Relaxed structures from a DFT study of an O vacancy holding one H in amorphous Ga-Zn oxide (Ga:Zn = 1:2)

They can include metastable forms and reference structures, such as a clean host or a free molecule. Learned potentials proposed many of the starting structures, and made any amorphous part.

A periodic cell (Ga24HO83Zn48, charge +1), relaxed in r2SCAN:
156
Lattice="12.67 0 0 0 12.67 0 0 0 12.67" pbc="T T T"
O 2.012 1.898 0.002
O 7.356 4.45 0.036
Zn 3.437 10.665 0.046
O 6.702 11.631 0.031
Ga 0.507 9.134 0.111
O 6.701 7.916 0.371
O 11.793 10.305 0.584
Zn 5.833 0.534 0.675
O 4.056 12.328 0.811
Zn 6.887 9.918 0.913
O 11.914 0.946 1.029
Zn 7.149 6.15 0.982
Zn 10.189 9.255 1.03
Ga 10.068 0.692 1.091
Zn 8.866 3.863 1.189
Zn 1.031 6.103 1.28
Ga 10.326 6.279 1.296
Zn 4.306 5.716 1.511
O 8.955 2.041 1.644
O 1.071 8.02 1.58
H 11.834 5.812 1.836
O 3.09 10.043 1.867
Zn 12.107 11.768 1.861
O 8.752 5.659 2.149
O 2.612 5.509 2.283
O 10.184 12.09 2.437
O 6.18 1.112 2.47
Zn 4.432 11.279 2.507
O 5.86 6.189 2.568
O 10.411 7.915 2.607
O 6 10.016 2.619
Ga 2.273 8.821 2.848
Ga 7.733 1.849 3.022
Zn 5.687 8.09 3.172
O 0.72 11.673 3.2
Zn 12.101 7.899 3.535
Zn 7.301 5.287 3.619
Zn 4.865 1.674 3.735
Zn 2.028 0.184 3.778
Ga 2.845 4.625 3.842
O 3.784 8.18 3.782
O 7.196 3.403 3.866
O 3.884 12.556 3.869
O 3.544 2.968 4.007
Zn 9.093 7.54 4.021
O 0.915 8.967 4.103
Zn 7.05 10.255 4.215
Ga 10.007 12.12 4.256
O 8.549 0.97 4.418
Zn 12.075 4.589 4.427
O 7.298 8.322 4.444
O 10.426 3.861 4.549
O 11.116 10.495 4.641
Ga 0.266 10.624 4.636
O 1.212 4.206 4.706
O 12.381 6.494 4.917
O 8.633 11.042 5.01
O 8.175 6.028 5.196
O 1.328 1.026 5.335
Zn 10.115 2.139 5.268
O 3.352 5.671 5.313
O 10.89 0.451 5.546
Zn 2.193 2.671 5.502
Ga 3.788 7.504 5.46
O 5.925 11.087 5.617
Zn 7.36 0.097 5.702
O 5.686 1.361 5.728
Zn 7.162 3.024 5.735
Zn 4.388 12.234 5.696
O 9.869 8.118 5.769
Zn 1.367 5.928 5.896
Ga 9.82 9.92 5.932
Zn 9.498 4.858 5.964
O 5.441 7.223 6.21
Ga 7.305 7.469 6.235
O 1.147 10.98 6.195
Zn 11.502 7.335 6.469
O 2.403 7.867 6.62
O 8.916 3.027 6.7
Zn 4.96 5.407 6.773
Ga 1.528 0.029 6.851
O 5.936 3.799 6.991
Ga 4.836 2.177 7.216
O 3.111 2.748 7.182
O 3.352 12.59 7.244
O 7.796 9.274 7.282
Zn 1.536 9.478 7.334
Ga 6.513 10.639 7.302
Zn 11.166 12.496 7.348
O 10.649 5.712 7.393
O 10.445 10.627 7.526
O 7.494 12.21 7.543
O 12.547 8.431 7.68
O 1.011 5.254 7.769
O 7.553 6.544 7.896
O 0.248 0.276 8.143
O 3.792 5.594 8.26
Zn 2.315 6.876 8.257
Ga 9.7 2.706 8.377
O 11.505 3.123 8.419
Zn 2.563 4.031 8.438
Ga 11.991 4.894 8.44
O 9.951 0.877 8.633
Zn 9.367 6.434 8.645
Ga 11.423 9.483 8.642
O 5.245 10.429 8.551
O 5.713 1.923 8.806
Zn 6.775 3.602 8.826
Zn 3.71 11.593 8.883
Ga 8.551 9.377 9.022
O 2.236 10.242 9.044
Ga 8.445 12.583 9.04
O 10.067 8.279 9.228
Zn 12.354 1.562 9.473
O 8.593 3.563 9.541
Ga 6.825 6.613 9.628
O 8.836 10.97 9.922
Zn 5.472 9.318 10.037
O 5.957 4.855 10.062
O 11.792 5.672 10.117
O 5.159 7.276 10.072
O 7.306 8.63 10.128
O 11.906 10.318 10.133
Ga 4.108 5.669 10.155
O 2.479 7.068 10.159
Zn 0.975 11.209 10.18
O 2.963 4.174 10.321
Ga 5.671 0.958 10.359
O 7.416 0.378 10.488
O 8.509 6.346 10.467
Zn 2.638 8.959 10.538
O 4.11 12.644 10.451
Zn 0.913 6.349 10.942
Zn 10.918 7.391 10.898
O 0.072 0.046 10.993
O 12.575 2.713 11.063
Zn 8.706 4.579 11.21
Zn 11.209 11.459 11.483
O 12.623 7.852 11.641
O 4.317 9.31 11.598
Zn 11.762 4.327 11.678
Ga 8.21 11.588 11.687
Zn 1.946 3.574 11.764
Zn 5.713 3.899 11.833
Zn 8.264 8.111 11.792
O 1.717 10.168 11.848
O 5.333 1.981 11.931
Zn 3.459 0.868 12.07
Zn 5.043 7.576 12.086
O 9.755 12.535 12.153
Ga 0.31 1.34 12.277
O 4.535 5.657 12.304
O 0.844 5.044 12.406
O 10.18 4.689 12.645
O 9.986 7.52 12.628
O 8.68 9.911 12.667

A periodic cell (Ga24HO83Zn48, charge +1), relaxed in HSE06:
156
Lattice="12.67 0 0 0 12.67 0 0 0 12.67" pbc="T T T"
O 2.015 1.898 -0.001
O 7.358 4.448 0.031
O 8.687 9.913 -0.001
Zn 3.442 10.646 0.049
O 6.722 11.634 0.043
Ga 0.509 9.132 0.112
O 6.705 7.911 0.368
O 11.802 10.303 0.594
Zn 5.841 0.535 0.675
O 4.067 12.317 0.801
Zn 6.896 9.92 0.918
O 11.912 0.953 1.017
Zn 7.146 6.144 0.988
Zn 10.197 9.25 1.024
Ga 10.068 0.703 1.091
Zn 8.87 3.863 1.176
Zn 1.056 6.098 1.285
Ga 10.316 6.28 1.3
Zn 4.319 5.696 1.524
O 1.1 8.014 1.557
O 8.958 2.046 1.654
H 11.82 5.801 1.865
O 3.113 10.025 1.869
Zn 12.106 11.783 1.865
O 8.751 5.653 2.145
O 2.621 5.474 2.281
O 10.192 12.115 2.441
O 6.182 1.141 2.463
Zn 4.433 11.277 2.505
O 5.867 6.191 2.573
O 10.405 7.911 2.61
O 6.012 10.012 2.626
Ga 2.274 8.817 2.839
Ga 7.732 1.857 3.026
Zn 5.68 8.092 3.186
O 0.745 11.675 3.181
Zn 7.317 5.289 3.623
Zn 12.083 7.895 3.56
Zn 4.863 1.665 3.738
Zn 2.026 0.214 3.762
Ga 2.829 4.604 3.843
O 3.77 8.164 3.785
O 7.203 3.407 3.873
O 3.881 12.553 3.868
O 3.533 2.956 4.005
Zn 9.091 7.555 4.04
O 0.906 8.975 4.074
Zn 7.057 10.248 4.229
Ga 10.006 12.137 4.254
O 8.535 0.971 4.421
Zn 12.072 4.601 4.389
O 10.429 3.869 4.549
O 7.292 8.321 4.462
O 11.138 10.528 4.628
Ga 0.286 10.635 4.615
O 1.201 4.188 4.697
O 12.386 6.489 4.928
O 8.652 11.038 5.002
O 8.183 6.042 5.205
O 1.328 1.022 5.333
Zn 10.1 2.151 5.264
O 3.327 5.662 5.306
O 10.882 0.467 5.539
Zn 2.191 2.664 5.512
Ga 3.767 7.492 5.46
O 5.933 11.092 5.621
Zn 7.355 0.086 5.706
O 5.685 1.362 5.734
Zn 7.157 3.021 5.74
O 9.917 8.147 5.748
Zn 4.386 12.229 5.693
Zn 1.358 5.89 5.902
Ga 9.862 9.94 5.913
Zn 9.506 4.86 5.965
O 5.424 7.201 6.189
Ga 7.279 7.463 6.238
O 1.151 10.977 6.18
Zn 11.514 7.335 6.487
O 2.406 7.867 6.631
O 8.915 3.036 6.705
Ga 1.524 0.021 6.843
Zn 4.938 5.394 6.768
O 5.931 3.797 6.99
Ga 4.84 2.179 7.218
O 3.118 2.746 7.187
O 3.341 12.581 7.234
O 7.775 9.26 7.292
Zn 1.535 9.484 7.334
Ga 6.511 10.634 7.303
Zn 11.158 12.514 7.343
O 10.651 5.716 7.403
O 10.452 10.634 7.516
O 7.493 12.197 7.546
O 12.543 8.448 7.694
O 1.002 5.239 7.777
O 7.542 6.549 7.897
O 0.244 0.294 8.124
O 3.786 5.585 8.263
Zn 2.31 6.86 8.257
Ga 9.69 2.704 8.381
O 11.489 3.126 8.435
Ga 11.982 4.89 8.448
Zn 2.566 4.021 8.453
O 5.24 10.423 8.542
O 9.928 0.878 8.625
Zn 9.357 6.452 8.636
Ga 11.412 9.496 8.645
O 5.714 1.919 8.803
Zn 6.767 3.6 8.83
Zn 3.711 11.595 8.878
Ga 8.539 9.372 9.02
O 2.233 10.247 9.047
Ga 8.435 12.576 9.041
O 10.061 8.29 9.226
Zn 12.359 1.562 9.474
O 8.586 3.551 9.545
Ga 6.825 6.608 9.629
O 8.818 10.964 9.919
Zn 5.474 9.31 10.023
O 5.955 4.858 10.061
O 11.793 5.671 10.119
O 5.161 7.266 10.067
O 7.304 8.621 10.127
O 11.89 10.335 10.129
Ga 4.108 5.667 10.151
O 2.479 7.066 10.157
Zn 0.969 11.191 10.201
O 2.975 4.172 10.332
Ga 5.668 0.96 10.357
O 4.106 12.661 10.44
O 7.407 0.367 10.485
O 8.509 6.346 10.459
Zn 2.64 8.96 10.533
Zn 0.908 6.362 10.946
Zn 10.915 7.384 10.9
O 0.079 0.054 10.996
O 12.586 2.716 11.067
Zn 8.701 4.583 11.206
Zn 11.219 11.472 11.498
O 12.617 7.867 11.633
O 4.318 9.304 11.583
Zn 11.771 4.331 11.683
Ga 8.214 11.588 11.689
Zn 1.943 3.58 11.771
Zn 5.711 3.905 11.836
Zn 8.261 8.121 11.796
O 5.339 1.98 11.927
O 1.716 10.161 11.854
Zn 3.474 0.874 12.079
Zn 5.053 7.575 12.075
O 9.751 12.539 12.159
Ga 0.317 1.346 12.275
O 4.543 5.658 12.317
O 0.846 5.054 12.406
O 10.185 4.691 12.644
O 9.984 7.515 12.63

A periodic cell (Ga24HO83Zn48, net moment 1 μB), relaxed in r2SCAN:
156
Lattice="12.67 0 0 0 12.67 0 0 0 12.67" pbc="T T T"
O 8.628 9.952 0.034
O 7.291 4.521 0.062
Ga 0.513 9.116 0.089
Zn 3.413 10.647 0.107
O 6.697 11.694 0.101
O 10.232 4.699 0.175
O 6.674 7.934 0.407
O 11.831 10.342 0.524
Zn 5.802 0.61 0.698
O 4.043 12.346 0.813
Zn 7.217 6.149 1.006
Zn 10.191 9.385 0.996
Zn 6.84 9.957 0.962
Ga 10.042 0.554 1.146
O 11.895 0.913 1.089
Zn 1.024 6.141 1.229
Ga 10.309 6.407 1.292
Zn 4.311 5.674 1.474
O 1.144 8.043 1.54
O 9.106 2.041 1.692
Zn 10.308 3.516 1.701
H 11.854 6.016 1.816
Zn 12.139 11.716 1.887
O 2.96 10.176 1.97
O 2.583 5.398 2.152
O 6.207 1.271 2.442
O 8.772 6.122 2.351
O 5.832 6.162 2.529
O 10.508 8.13 2.507
Zn 4.409 11.325 2.538
O 10.181 11.921 2.45
O 5.925 10.006 2.648
Ga 2.251 8.826 2.886
Ga 7.787 1.941 3.023
Zn 5.634 8.046 3.186
O 0.624 11.597 3.325
Zn 7.319 5.272 3.501
Zn 12.107 3.698 3.56
Zn 12.042 7.858 3.606
Zn 9.04 7.736 3.708
Zn 4.94 1.74 3.806
Ga 2.734 4.649 3.787
O 3.745 8.107 3.756
Zn 2.026 0.013 3.852
O 7.273 3.433 3.946
O 3.897 12.627 3.889
O 3.671 3.124 4.067
O 0.884 8.871 4.169
O 8.585 0.914 4.347
Zn 6.878 10.263 4.308
Ga 9.891 11.987 4.279
O 1.058 3.972 4.441
O 7.302 8.243 4.372
O 10.471 3.688 4.489
O 10.99 10.293 4.726
Ga 0.125 10.509 4.718
O 11.912 6.399 4.95
O 8.527 10.93 4.993
O 2.764 5.829 5.213
O 1.329 1.018 5.332
Zn 10.105 2.019 5.307
O 8.175 5.704 5.304
Zn 2.319 2.595 5.418
Zn 10.143 5.352 5.414
O 10.861 0.3 5.543
Ga 3.715 7.413 5.461
Zn 0.867 5.56 5.694
O 5.654 10.763 5.719
Zn 4.441 12.239 5.738
O 5.624 1.286 5.762
Zn 7.613 3.824 5.829
O 9.61 7.974 5.761
O 5.489 7.011 5.918
Zn 7.549 0.831 6.012
Ga 9.584 9.817 6.026
Ga 7.409 7.333 6.09
O 0.979 10.976 6.253
Zn 11.395 7.466 6.545
O 8.78 2.524 6.756
O 2.787 8.145 6.836
Ga 1.473 0.017 6.862
O 3.2 2.768 7.114
O 6.115 3.859 7.054
Ga 4.968 2.325 7.155
Zn 5.343 5.596 7.175
O 3.266 12.483 7.23
O 7.862 9.359 7.307
Ga 6.551 10.724 7.286
O 10.623 5.719 7.38
Zn 1.64 9.557 7.353
Zn 11.154 12.392 7.354
O 7.582 12.279 7.486
O 10.402 10.543 7.55
O 0.945 5.214 7.667
O 12.598 8.432 7.659
O 7.405 6.55 7.878
Zn 2.238 6.83 8.086
O 0.199 0.269 8.159
O 3.791 5.607 8.227
Zn 2.581 4.032 8.346
Ga 9.682 2.618 8.399
O 11.468 3.097 8.367
Ga 11.943 4.865 8.416
Zn 9.273 6.298 8.604
Ga 11.452 9.453 8.644
O 5.458 10.637 8.734
O 10.025 0.803 8.761
O 5.718 1.934 8.8
Zn 3.756 11.61 8.877
Zn 6.832 3.541 8.954
Ga 8.577 9.362 9.042
O 2.274 10.281 9.092
Ga 8.451 12.558 9.063
O 10.077 8.226 9.186
Zn 12.218 1.505 9.499
O 8.654 3.533 9.606
Ga 6.823 6.606 9.707
O 5.906 4.872 10.034
O 2.437 7.082 10.048
O 8.812 10.951 9.964
O 11.781 5.65 10.096
Ga 4.022 5.723 10.142
O 5.144 7.307 10.076
O 7.341 8.574 10.149
Zn 5.505 9.343 10.072
O 11.928 10.304 10.124
O 2.849 4.224 10.248
Zn 1.003 11.216 10.212
Ga 5.639 0.969 10.357
O 8.532 6.231 10.43
O 4.071 0.014 10.459
O 7.393 0.377 10.489
Zn 2.683 8.947 10.511
Zn 0.911 6.36 10.891
Zn 10.885 7.374 10.852
O 0.071 0.028 11.027
O 12.354 2.662 11.104
Zn 8.668 4.522 11.396
Zn 11.202 11.454 11.454
O 4.329 9.318 11.637
Zn 11.737 4.374 11.666
O 12.583 7.81 11.662
Ga 8.167 11.613 11.707
Zn 1.954 3.601 11.759
Zn 5.703 3.949 11.85
Zn 8.227 8.16 11.849
O 1.739 10.132 11.845
O 5.299 2.021 11.914
Zn 3.423 0.878 12.078
Zn 5.035 7.567 12.11
O 4.41 5.684 12.239
O 9.746 12.511 12.161
Ga 0.243 1.348 12.295
O 0.825 5.054 12.366
O 1.956 1.925 12.633
O 9.945 7.559 12.566

A periodic cell (Ga24HO83Zn48, net moment 1 μB), relaxed in HSE06:
156
Lattice="12.67 0 0 0 12.67 0 0 0 12.67" pbc="T T T"
O 8.634 9.966 0.046
O 7.293 4.533 0.051
Ga 0.51 9.112 0.092
Zn 3.417 10.631 0.102
O 6.714 11.703 0.114
O 10.233 4.715 0.165
O 6.677 7.939 0.403
O 11.838 10.341 0.534
Zn 5.805 0.614 0.7
O 4.051 12.333 0.806
Zn 7.218 6.156 1.006
Zn 10.197 9.385 0.998
Zn 6.85 9.97 0.975
O 11.898 0.918 1.081
Ga 10.048 0.566 1.153
Zn 1.051 6.134 1.227
Ga 10.301 6.421 1.288
Zn 4.318 5.651 1.476
O 1.144 8.035 1.538
O 9.094 2.036 1.699
Zn 10.249 3.544 1.695
H 11.835 6.005 1.839
Zn 12.139 11.73 1.893
O 2.982 10.146 1.959
O 2.593 5.37 2.154
O 8.776 6.115 2.348
O 6.199 1.28 2.445
O 5.836 6.162 2.525
O 10.502 8.127 2.507
Zn 4.404 11.317 2.536
O 10.19 11.945 2.46
O 5.935 10.001 2.659
Ga 2.247 8.824 2.882
Ga 7.778 1.933 3.03
Zn 5.627 8.045 3.189
O 0.644 11.58 3.311
Zn 7.325 5.267 3.493
Zn 12.12 3.671 3.554
Zn 12.052 7.828 3.585
Zn 9.05 7.731 3.732
Zn 4.925 1.717 3.81
Ga 2.727 4.628 3.788
O 3.734 8.099 3.755
Zn 2.014 0.03 3.853
O 7.283 3.432 3.941
O 3.888 12.609 3.893
O 3.659 3.108 4.065
O 0.874 8.872 4.149
Zn 6.879 10.254 4.327
Ga 9.898 11.988 4.286
O 8.572 0.911 4.352
O 1.06 3.961 4.448
O 7.298 8.231 4.387
O 10.477 3.688 4.468
O 10.996 10.317 4.737
Ga 0.129 10.508 4.707
O 11.925 6.396 4.952
O 8.537 10.925 4.987
O 2.763 5.815 5.202
O 1.33 1.021 5.338
Zn 10.083 2.028 5.298
O 8.183 5.701 5.299
Zn 2.321 2.595 5.437
Zn 10.162 5.341 5.415
O 10.855 0.317 5.536
Ga 3.697 7.401 5.451
Zn 0.87 5.541 5.699
O 5.664 10.767 5.735
Zn 4.438 12.229 5.74
O 5.616 1.283 5.77
Zn 7.605 3.822 5.824
O 9.633 7.99 5.753
O 5.467 6.981 5.904
Zn 7.543 0.829 6.019
Ga 9.585 9.825 6.034
Ga 7.373 7.294 6.069
O 0.998 10.973 6.232
Zn 11.408 7.473 6.535
O 8.779 2.535 6.759
O 2.771 8.129 6.824
Ga 1.47 0.01 6.857
O 3.208 2.774 7.127
O 6.109 3.85 7.051
Ga 4.966 2.315 7.162
Zn 5.306 5.569 7.159
O 3.259 12.483 7.229
O 7.881 9.392 7.323
Zn 1.641 9.557 7.35
Ga 6.561 10.732 7.297
Zn 11.147 12.408 7.346
O 10.631 5.726 7.378
O 10.413 10.553 7.548
O 7.579 12.289 7.501
O 0.939 5.208 7.675
O 12.591 8.45 7.662
O 7.403 6.575 7.862
O 0.196 0.282 8.143
Zn 2.243 6.826 8.095
O 3.783 5.603 8.238
Ga 9.675 2.619 8.402
O 11.454 3.108 8.38
Zn 2.579 4.027 8.365
Ga 11.936 4.869 8.419
Zn 9.272 6.351 8.572
Ga 11.449 9.467 8.645
O 5.453 10.633 8.727
O 10.014 0.809 8.761
O 5.716 1.931 8.803
Zn 3.755 11.613 8.877
Zn 6.826 3.538 8.951
Ga 8.58 9.377 9.05
O 2.272 10.283 9.091
Ga 8.449 12.562 9.074
O 10.078 8.243 9.19
Zn 12.219 1.507 9.498
O 8.641 3.503 9.613
Ga 6.828 6.603 9.693
O 5.909 4.876 10.027
O 8.808 10.96 9.976
Ga 4.028 5.721 10.146
O 11.784 5.651 10.095
O 2.44 7.078 10.055
O 5.156 7.3 10.067
O 7.349 8.573 10.146
Zn 5.515 9.336 10.059
O 11.918 10.309 10.127
Zn 0.995 11.198 10.226
O 2.868 4.217 10.263
Ga 5.637 0.973 10.359
O 8.535 6.227 10.396
O 4.067 0.03 10.453
O 7.385 0.373 10.493
Zn 2.684 8.948 10.506
Zn 0.903 6.37 10.892
Zn 10.882 7.369 10.854
O 0.075 0.034 11.027
O 12.37 2.666 11.107
Zn 8.662 4.529 11.378
Zn 11.212 11.464 11.468
O 4.33 9.314 11.617
Zn 11.746 4.376 11.669
O 12.577 7.815 11.665
Ga 8.173 11.627 11.717
Zn 1.95 3.603 11.763
Zn 5.707 3.955 11.845
O 1.736 10.12 11.849
O 5.304 2.022 11.915
Zn 8.222 8.191 11.854
Zn 3.435 0.882 12.088
Zn 5.048 7.571 12.095
O 4.421 5.69 12.243
O 9.748 12.518 12.174
Ga 0.249 1.349 12.293
O 0.828 5.06 12.363
O 1.957 1.922 12.632
O 9.935 7.564 12.561

A periodic cell (Ga24HO83Zn48, charge -1), relaxed in r2SCAN:
156
Lattice="12.67 0 0 0 12.67 0 0 0 12.67" pbc="T T T"
O 2.015 1.994 0.041
Ga 0.501 9.145 0.005
O 8.647 9.946 0.068
Zn 3.381 10.67 0.135
O 6.704 11.679 0.165
O 6.681 7.937 0.39
O 11.799 10.315 0.533
Zn 5.811 0.61 0.719
O 4.052 12.354 0.84
Zn 7.157 6.148 0.938
Zn 10.194 9.301 1.027
Zn 6.878 9.928 1.006
O 11.954 0.857 1.07
Zn 8.909 3.861 1.117
Ga 10.097 0.695 1.213
Ga 10.459 6.318 1.333
O 1.27 8.016 1.303
Zn 0.674 6.07 1.412
Zn 4.198 5.739 1.584
O 8.973 2.063 1.696
H 12.334 3.427 1.914
Zn 12.102 11.694 1.893
O 2.982 10.178 1.993
O 8.813 5.645 2.079
O 2.465 5.438 2.239
O 6.17 1.185 2.508
O 5.871 6.164 2.52
Zn 4.451 11.293 2.545
O 10.2 12.051 2.52
O 10.345 8.102 2.601
O 5.964 9.958 2.711
Ga 2.188 8.777 2.759
Ga 7.742 1.877 3.092
Zn 5.637 8.012 3.205
Zn 12.094 7.384 3.311
O 0.62 11.46 3.291
Zn 12.115 3.635 3.414
Zn 7.427 5.305 3.477
O 3.683 8.039 3.665
Zn 4.872 1.668 3.826
Ga 2.648 4.556 3.796
Zn 2.003 12.546 3.846
O 7.247 3.441 3.902
O 3.88 12.543 3.92
O 0.756 8.707 3.976
O 3.653 3.076 4.11
Zn 9.195 8.162 4.056
Ga 9.911 11.989 4.346
O 8.585 0.915 4.404
Zn 6.856 10.235 4.412
O 7.302 8.202 4.5
O 10.658 3.694 4.605
O 1.04 3.905 4.55
Ga 0.088 10.333 4.648
O 10.948 10.341 4.794
O 11.959 6.372 5.022
O 8.518 10.924 5.045
O 1.327 0.937 5.298
Zn 10.152 2.059 5.311
O 2.877 5.667 5.317
O 8.207 5.655 5.302
Ga 3.607 7.407 5.373
Zn 2.251 2.54 5.458
Zn 10.217 5.321 5.471
O 10.827 0.331 5.63
O 5.605 1.214 5.783
Zn 7.554 3.8 5.793
Zn 0.839 5.421 5.764
O 5.345 6.795 5.764
O 5.651 10.716 5.832
Zn 4.423 12.173 5.761
O 9.735 8.083 5.938
Ga 7.17 7.082 6.042
Zn 7.569 0.872 6.065
O 1.042 10.888 6.136
Ga 9.556 9.91 6.226
Zn 11.525 7.533 6.525
Zn 4.622 5.165 6.578
O 8.744 2.548 6.737
O 2.699 8.112 6.76
Ga 1.447 12.604 6.817
O 5.977 3.84 6.934
O 3.197 2.853 7.111
Ga 4.919 2.23 7.166
O 3.251 12.517 7.242
O 10.642 5.775 7.409
Zn 1.655 9.573 7.381
Ga 6.571 10.815 7.391
Zn 11.161 12.445 7.428
O 7.967 9.59 7.464
O 10.517 10.608 7.646
O 7.552 12.397 7.59
O 0.92 5.177 7.73
O 7.438 6.721 7.844
O 12.66 8.43 7.77
Zn 2.146 6.848 8.085
O 0.247 0.266 8.166
O 3.694 5.605 8.17
Ga 9.655 2.657 8.366
O 11.444 3.115 8.407
Zn 2.513 4.006 8.45
Ga 11.9 4.891 8.466
Zn 9.287 6.558 8.491
Ga 11.51 9.469 8.743
O 10.021 0.869 8.811
O 5.679 1.997 8.826
Zn 6.724 3.676 8.827
O 5.447 10.72 8.812
Zn 3.742 11.678 8.914
O 2.288 10.316 9.09
Ga 8.609 9.474 9.184
Ga 8.451 12.645 9.161
O 10.09 8.316 9.272
Zn 12.267 1.538 9.514
O 8.553 3.584 9.482
Ga 6.784 6.698 9.616
O 5.889 4.949 10.024
Ga 4.038 5.771 10.025
O 2.445 7.102 10.037
O 11.792 5.665 10.131
O 5.118 7.366 10.062
O 11.938 10.452 10.146
O 8.862 11.061 10.078
O 7.317 8.671 10.203
Zn 5.501 9.435 10.161
Zn 1.019 11.299 10.2
O 2.942 4.239 10.317
O 8.494 6.361 10.348
Ga 5.643 1.041 10.393
O 4.065 0.092 10.484
Zn 2.66 8.973 10.522
O 7.384 0.447 10.578
Zn 10.86 7.303 10.898
O 0.103 0.111 11.039
Zn 0.923 6.425 10.956
O 12.547 2.723 11.084
Zn 8.728 4.622 11.144
O 12.587 7.979 11.426
Zn 11.221 11.544 11.521
Zn 11.797 4.349 11.706
O 4.3 9.32 11.681
Zn 1.973 3.686 11.833
Zn 5.657 4.007 11.837
O 1.738 10.22 11.823
Ga 8.204 11.651 11.814
Zn 8.26 8.138 11.857
O 5.312 2.064 11.968
Zn 3.441 0.923 12.127
Zn 5.008 7.565 12.114
Ga 0.313 1.407 12.335
O 9.756 12.583 12.252
O 0.838 5.142 12.402
O 4.529 5.679 12.376
O 7.376 4.47 12.634
O 10.18 4.715 12.578
O 9.975 7.528 12.624

A periodic cell (Ga24HO83Zn48, charge -1), relaxed in HSE06:
156
Lattice="12.67 0 0 0 12.67 0 0 0 12.67" pbc="T T T"
O 2.015 1.986 0.028
Ga 0.497 9.133 0.025
O 8.65 9.951 0.074
Zn 3.389 10.643 0.133
O 6.716 11.681 0.168
O 6.685 7.931 0.386
O 11.804 10.309 0.549
Zn 5.813 0.605 0.723
O 4.058 12.335 0.832
Zn 7.16 6.143 0.943
Zn 10.195 9.291 1.026
Zn 6.882 9.933 1.012
O 11.95 0.863 1.063
Zn 8.911 3.856 1.096
Ga 10.098 0.7 1.216
Ga 10.46 6.31 1.328
O 1.242 8.01 1.337
Zn 0.692 6.049 1.396
Zn 4.215 5.717 1.589
O 8.975 2.063 1.7
H 12.351 3.433 1.899
Zn 12.102 11.705 1.902
O 3.002 10.142 1.983
O 8.816 5.636 2.068
O 2.479 5.423 2.238
O 6.169 1.206 2.502
O 5.878 6.164 2.525
Zn 4.436 11.285 2.548
O 10.21 12.069 2.528
O 10.327 8.114 2.612
O 5.969 9.957 2.716
Ga 2.185 8.773 2.771
Ga 7.742 1.877 3.092
Zn 5.63 8.013 3.213
Zn 12.075 7.426 3.324
O 0.643 11.459 3.281
Zn 12.114 3.636 3.411
Zn 7.444 5.298 3.472
O 3.677 8.038 3.678
Zn 4.867 1.66 3.826
Ga 2.642 4.547 3.793
O 7.255 3.438 3.902
O 3.872 12.538 3.921
Zn 1.991 12.582 3.852
O 0.758 8.725 3.987
O 3.641 3.068 4.098
Zn 9.187 8.19 4.074
Ga 9.917 11.991 4.348
O 8.569 0.908 4.405
Zn 6.851 10.232 4.423
O 1.04 3.907 4.548
O 7.29 8.201 4.513
O 10.654 3.696 4.596
Ga 0.103 10.355 4.65
O 10.97 10.365 4.809
O 11.964 6.383 5.023
O 8.538 10.899 5.022
O 1.326 0.948 5.312
Zn 10.125 2.066 5.304
O 2.874 5.662 5.307
O 8.205 5.66 5.302
Ga 3.599 7.399 5.378
Zn 2.25 2.55 5.464
Zn 10.228 5.324 5.468
O 10.818 0.345 5.621
O 5.597 1.22 5.788
Zn 7.547 3.807 5.792
Zn 0.838 5.421 5.758
O 5.332 6.788 5.766
O 5.66 10.73 5.84
Zn 4.421 12.176 5.761
O 9.749 8.107 5.944
Ga 7.153 7.072 6.034
Zn 7.56 0.878 6.073
O 1.059 10.9 6.136
Ga 9.566 9.925 6.236
Zn 11.53 7.54 6.527
Zn 4.614 5.155 6.572
O 8.738 2.554 6.738
O 2.689 8.104 6.757
Ga 1.451 12.611 6.824
O 5.972 3.835 6.933
O 3.2 2.852 7.115
Ga 4.916 2.229 7.171
O 3.249 12.52 7.244
O 10.644 5.782 7.407
Zn 1.653 9.574 7.38
Ga 6.575 10.819 7.397
Zn 11.156 12.465 7.418
O 7.978 9.612 7.472
O 7.551 12.4 7.596
O 0.913 5.176 7.728
O 10.52 10.626 7.651
O 7.432 6.743 7.833
O 12.649 8.456 7.771
Zn 2.156 6.841 8.088
O 0.24 0.288 8.152
O 3.694 5.599 8.167
Ga 9.648 2.658 8.366
O 11.428 3.126 8.409
Zn 2.508 4.009 8.449
Ga 11.893 4.895 8.461
Zn 9.283 6.586 8.47
Ga 11.501 9.486 8.745
O 10.007 0.874 8.808
O 5.674 1.989 8.825
Zn 6.717 3.664 8.828
O 5.441 10.708 8.803
Zn 3.742 11.674 8.913
O 2.286 10.316 9.096
Ga 8.608 9.479 9.188
Ga 8.447 12.645 9.166
O 10.089 8.329 9.274
Zn 12.264 1.537 9.513
O 8.543 3.567 9.481
Ga 6.789 6.689 9.605
O 5.89 4.947 10.016
Ga 4.046 5.762 10.014
O 2.45 7.094 10.037
O 11.796 5.666 10.123
O 5.128 7.353 10.053
Zn 5.511 9.422 10.147
O 8.849 11.063 10.082
O 7.323 8.666 10.2
O 11.929 10.442 10.16
Zn 1.013 11.268 10.232
O 2.955 4.235 10.312
O 8.495 6.356 10.322
Ga 5.64 1.04 10.392
O 4.064 0.099 10.476
Zn 2.663 8.967 10.519
O 7.376 0.443 10.575
Zn 0.918 6.425 10.947
Zn 10.863 7.304 10.9
O 0.109 0.103 11.048
O 12.541 2.71 11.082
Zn 8.725 4.625 11.132
O 12.586 7.966 11.451
Zn 11.233 11.545 11.543
Zn 11.804 4.346 11.696
O 4.304 9.308 11.662
Zn 1.982 3.679 11.825
Zn 5.66 4.006 11.837
O 1.736 10.192 11.837
Ga 8.209 11.653 11.819
Zn 8.256 8.154 11.862
O 5.314 2.058 11.965
Zn 3.453 0.919 12.134
Zn 5.025 7.556 12.098
Ga 0.315 1.404 12.332
O 9.754 12.582 12.261
O 0.846 5.13 12.384
O 4.539 5.673 12.384
O 7.377 4.469 12.625
O 10.18 4.703 12.558
O 9.965 7.52 12.623
